Relaxed structures: Fm-3m NaBr(110) on P21/c Ca3WO6(10-1)

2 cells of NaBr(110) on 1 of Ca3WO6(10-1), with [001] along [010]; the film is strained by −1.3% and −4.3% in the plane and +2.7% along its normal. The learned potential PET-MAD placed the film on the substrate, for up to three pairs of terminations. DFT then relaxed up to 6 Å on each side of the interface, with the rest of the substrate held and the rest of the film rigid, and the same atoms of each slab alone.

The interface (18 Br, 21 Ca, 18 Na, 42 O and 7 W atoms), relaxed in r2SCAN+rVV10:
106
Lattice="5.8114 0 0 0 7.9672 0 0 0 50.4" pbc="T T F"
O 2.366 0.065 6.5
O 1.772 3.934 6.717
O 5.519 5.628 6.693
O 5.457 2.253 7.1
Ca 3.141 6.052 7.14
Ca 0.332 7.881 7.17
Ca 3.099 1.993 7.251
W 0.107 4.007 7.493
O 4.139 4.222 8.304
O 4.166 7.488 8.738
O 0.795 4.114 9.187
O 1.391 7.254 9.202
O 2.544 1.683 9.484
Ca 5.475 5.966 10.127
W 2.931 7.864 10.128
Ca 2.905 3.918 10.151
Ca 0.385 1.935 10.432
O 3.231 6.091 10.831
O 4.498 0.533 11.144
O 4.762 3.484 11.399
O 1.89 0.329 11.744
O 1.604 3.344 12.015
O 0.311 5.707 12.293
Ca 3.253 1.875 12.84
W 0 3.916 12.933
Ca 0 7.899 12.933
Ca 2.558 5.956 13.025
O 5.5 2.125 13.572
O 4.208 4.488 13.85
O 3.922 7.502 14.121
O 1.016 4.33 14.503
O 1.302 7.344 14.774
O 2.595 1.74 15.052
Ca 5.464 5.876 15.599
Ca 2.906 3.933 15.692
W 2.906 7.916 15.692
Ca 0.348 1.99 15.784
O 3.217 6.125 16.331
O 4.51 0.521 16.609
O 4.796 3.536 16.88
O 1.89 0.363 17.262
O 1.604 3.378 17.533
O 0.311 5.741 17.812
Ca 3.253 1.909 18.358
W 0 3.95 18.451
Ca 2.558 5.99 18.543
Ca 0 7.933 18.451
O 5.5 2.159 19.09
O 4.208 4.522 19.368
O 3.922 7.536 19.639
O 1.055 4.389 19.995
O 1.292 7.421 20.278
O 2.624 1.786 20.575
Ca 5.503 5.942 21.083
Ca 0.355 1.776 21.228
Ca 2.886 3.947 21.23
W 2.931 7.945 21.241
O 3.238 6.148 21.837
O 4.503 0.517 22.149
O 4.985 3.678 22.159
O 1.812 0.44 22.712
O 0.503 5.754 23.299
O 1.863 3.564 23.424
W 0.024 3.94 23.733
Ca 3.183 1.626 24.137
Ca 2.827 5.884 24.106
Ca 0.005 7.848 24.137
O 5.547 2.199 24.36
O 3.819 7.657 24.903
O 4.669 4.574 24.985
Br 2.028 2.721 26.736
Na 4.944 2.941 26.722
Br 1.313 6.613 26.677
Na 4.26 6.715 26.881
Na 1.724 0.742 28.831
Br 4.641 0.808 28.867
Na 1.687 4.702 28.899
Br 4.588 4.751 28.958
Br 1.688 2.738 31.026
Na 4.591 2.747 31.044
Br 1.727 6.743 31.001
Na 4.636 6.772 31.031
Na 1.707 0.766 33.169
Br 4.613 0.766 33.169
Na 1.707 4.749 33.169
Br 4.613 4.749 33.169
Br 1.707 2.758 35.308
Na 4.613 2.758 35.308
Br 1.707 6.741 35.308
Na 4.613 6.741 35.308
Na 1.707 0.766 37.447
Br 4.613 0.766 37.447
Na 1.707 4.749 37.447
Br 4.613 4.749 37.447
Na 4.609 2.759 39.549
Na 4.609 6.743 39.549
Br 1.706 2.756 39.602
Br 1.706 6.74 39.602
Br 4.614 0.766 41.679
Br 4.614 4.75 41.679
Na 1.711 0.769 41.805
Na 1.711 4.753 41.805
Na 4.613 2.758 43.688
Na 4.613 6.741 43.688
Br 1.709 2.756 43.922
Br 1.709 6.74 43.922

The strained slab of Fm-3m NaBr(110) alone (18 Br and 18 Na atoms), relaxed in r2SCAN+rVV10:
36
Lattice="5.8114 0 0 0 7.9672 0 0 0 30.24" pbc="T T F"
Br 1.705 2.771 6.507
Br 1.705 6.755 6.507
Na 4.609 2.775 6.738
Na 4.609 6.759 6.738
Na 1.705 0.782 8.622
Na 1.705 4.766 8.622
Br 4.61 0.784 8.748
Br 4.61 4.767 8.748
Br 1.705 2.773 10.827
Br 1.705 6.756 10.827
Na 4.611 2.776 10.875
Na 4.611 6.76 10.875
Na 1.706 0.782 12.98
Br 4.611 0.782 12.98
Na 1.706 4.766 12.98
Br 4.611 4.766 12.98
Br 1.706 2.774 15.119
Na 4.611 2.774 15.119
Br 1.706 6.758 15.119
Na 4.611 6.758 15.119
Na 1.706 0.782 17.258
Br 4.611 0.782 17.258
Na 1.706 4.766 17.258
Br 4.611 4.766 17.258
Br 1.705 2.773 19.414
Na 4.608 2.776 19.361
Br 1.705 6.756 19.414
Na 4.608 6.759 19.361
Br 4.613 0.783 21.491
Br 4.613 4.766 21.491
Na 1.71 0.786 21.617
Na 1.71 4.77 21.617
Na 4.612 2.774 23.499
Na 4.612 6.758 23.499
Br 1.708 2.773 23.733
Br 1.708 6.757 23.733

The interface (18 Br, 21 Ca, 18 Na, 42 O and 7 W atoms), relaxed in r2SCAN+rVV10:
106
Lattice="5.8114 0 0 0 7.9672 0 0 0 51.84" pbc="T T F"
O 4.679 3.481 6.806
O 1.676 3.552 7.412
O 0.28 5.779 7.775
W 0.022 3.929 8.074
Ca 3.292 2.327 8.344
Ca 5.709 7.863 8.415
Ca 2.484 5.66 8.602
O 5.578 2.057 8.805
O 4.195 4.346 9.292
O 3.703 7.559 9.258
O 1.029 4.245 9.9
O 1.217 7.358 10.139
O 2.586 1.754 10.435
Ca 5.485 5.728 10.918
Ca 0.319 2.082 11.009
W 2.876 7.927 11.012
Ca 2.878 3.923 11.124
O 3.211 6.125 11.594
O 4.505 0.484 11.855
O 4.776 3.496 12.254
O 1.89 0.329 12.598
O 1.604 3.344 12.869
O 0.311 5.707 13.147
Ca 3.253 1.875 13.694
W 0 3.916 13.786
Ca 0 7.899 13.786
Ca 2.558 5.956 13.879
O 5.5 2.125 14.425
O 4.208 4.488 14.704
O 3.922 7.502 14.975
O 1.016 4.33 15.357
O 1.302 7.344 15.628
O 2.595 1.74 15.906
Ca 2.906 3.933 16.545
Ca 5.464 5.876 16.453
W 2.906 7.916 16.545
Ca 0.348 1.99 16.637
O 3.217 6.125 17.184
O 4.51 0.521 17.463
O 4.796 3.536 17.734
O 1.89 0.363 18.116
O 1.604 3.378 18.387
O 0.311 5.741 18.665
Ca 3.253 1.909 19.212
W 0 3.95 19.304
Ca 0 7.933 19.304
Ca 2.558 5.99 19.396
O 5.5 2.159 19.943
O 4.208 4.522 20.222
O 3.922 7.536 20.493
O 1.035 4.372 20.848
O 1.281 7.375 21.17
O 2.597 1.745 21.408
Ca 2.927 3.916 21.989
Ca 5.452 5.84 21.969
W 2.885 7.927 22.07
Ca 0.347 1.993 22.162
O 3.186 6.133 22.667
O 4.47 0.531 23.059
O 4.828 3.542 23.149
O 1.855 0.439 23.636
O 1.648 3.488 23.864
O 0.235 5.781 24.161
Ca 3.251 2.09 24.698
W 5.763 3.925 24.844
Ca 2.464 5.59 24.764
Ca 5.796 7.909 24.77
O 5.619 2.106 25.392
O 4.083 4.291 25.538
O 0.871 4.498 26.33
Br 3.394 7.556 26.67
Na 4.858 5.248 27.505
Na 0.375 2.503 27.692
Br 3.196 2.785 28.109
Br 0.216 0.449 29.856
Na 3.123 0.6 29.914
Br 0.065 4.52 30.085
Na 2.911 4.426 30.302
Na 0.115 2.424 32.102
Na 0.138 6.528 32.136
Br 3.045 6.537 32.138
Br 3.024 2.435 32.245
Br 0.129 0.493 34.316
Na 3.035 0.493 34.316
Br 0.129 4.477 34.316
Na 3.035 4.477 34.316
Na 0.129 2.485 36.454
Br 3.035 2.485 36.454
Na 0.129 6.468 36.454
Br 3.035 6.468 36.454
Br 0.129 0.493 38.593
Na 3.035 0.493 38.593
Br 0.129 4.477 38.593
Na 3.035 4.477 38.593
Na 0.126 2.486 40.696
Br 3.034 2.483 40.749
Na 0.126 6.47 40.696
Br 3.034 6.467 40.749
Br 0.13 0.493 42.826
Br 0.13 4.477 42.826
Na 3.039 0.497 42.952
Na 3.039 4.48 42.952
Na 0.129 2.485 44.834
Na 0.129 6.469 44.834
Br 3.037 2.484 45.069
Br 3.037 6.467 45.069
